Relaxed crystal structures

Zn4TeSe3 (P-43m), relaxed in r2SCAN+rVV10:
{"group": "P-43m", "cell": {"a": 5.754}, "sites": [["Zn", "4e", 0.2591, 0.2591, 0.2591], ["Te", "1a", 0, 0, 0], ["Se", "3c", 0, 0.5, 0.5]]}

Zn2InPN4 (Pmn21), relaxed in r2SCAN+rVV10:
{"group": "Pmn2_1", "cell": {"a": 6.375, "b": 5.496, "c": 5.214}, "sites": [["Zn", "4b", 0.2477, 0.1695, 0], ["In", "2a", 0, 0.347, 0.4986], ["P", "2a", 0, 0.6807, 0.0013], ["N", "2a", 0, 0.3906, 0.9101], ["N", "2a", 0, 0.6961, 0.3171], ["N", "4b", 0.2097, 0.8225, 0.886]]}

HgZn3Te4 (P-43m), relaxed in r2SCAN+rVV10:
{"group": "P-43m", "cell": {"a": 6.191}, "sites": [["Hg", "1a", 0, 0, 0], ["Zn", "3c", 0, 0.5, 0.5], ["Te", "4e", 0.2604, 0.2604, 0.2604]]}

AgZn2BO4 (I-42m), relaxed in r2SCAN+rVV10:
{"group": "I-42m", "cell": {"a": 4.751, "c": 7.28}, "sites": [["Ag", "2a", 0, 0, 0], ["Zn", "4d", 0, 0.5, 0.25], ["B", "2b", 0, 0, 0.5], ["O", "8i", 0.1785, 0.1785, 0.3802]]}

AgZn2BO4 (Pmn21), relaxed in r2SCAN+rVV10:
{"group": "Pmn2_1", "cell": {"a": 6.592, "b": 5.001, "c": 5.041}, "sites": [["Zn", "4b", 0.2507, 0.1954, 0], ["Ag", "2a", 0, 0.3194, 0.51], ["B", "2a", 0, 0.7052, 0.0029], ["O", "2a", 0, 0.4091, 0.9606], ["O", "2a", 0, 0.7609, 0.2921], ["O", "4b", 0.1821, 0.8258, 0.8813]]}

AgZn2AlO4 (Pmn21), relaxed in r2SCAN+rVV10:
{"group": "Pmn2_1", "cell": {"a": 6.703, "b": 5.418, "c": 5.319}, "sites": [["Zn", "4b", 0.2506, 0.1712, 0], ["Ag", "2a", 0, 0.3306, 0.5144], ["Al", "2a", 0, 0.6855, 0.0018], ["O", "2a", 0, 0.3629, 0.9493], ["O", "2a", 0, 0.7381, 0.3291], ["O", "4b", 0.2064, 0.8352, 0.8649]]}

ZnInON (P3m1), relaxed in r2SCAN+rVV10:
{"group": "P3m1", "cell": {"a": 3.439, "c": 5.378}, "sites": [["Zn", "1b", "1/3", "2/3", 0], ["N", "1b", "1/3", "2/3", 0.3664], ["In", "1c", "2/3", "1/3", 0.4869], ["O", "1c", "2/3", "1/3", 0.8869]]}
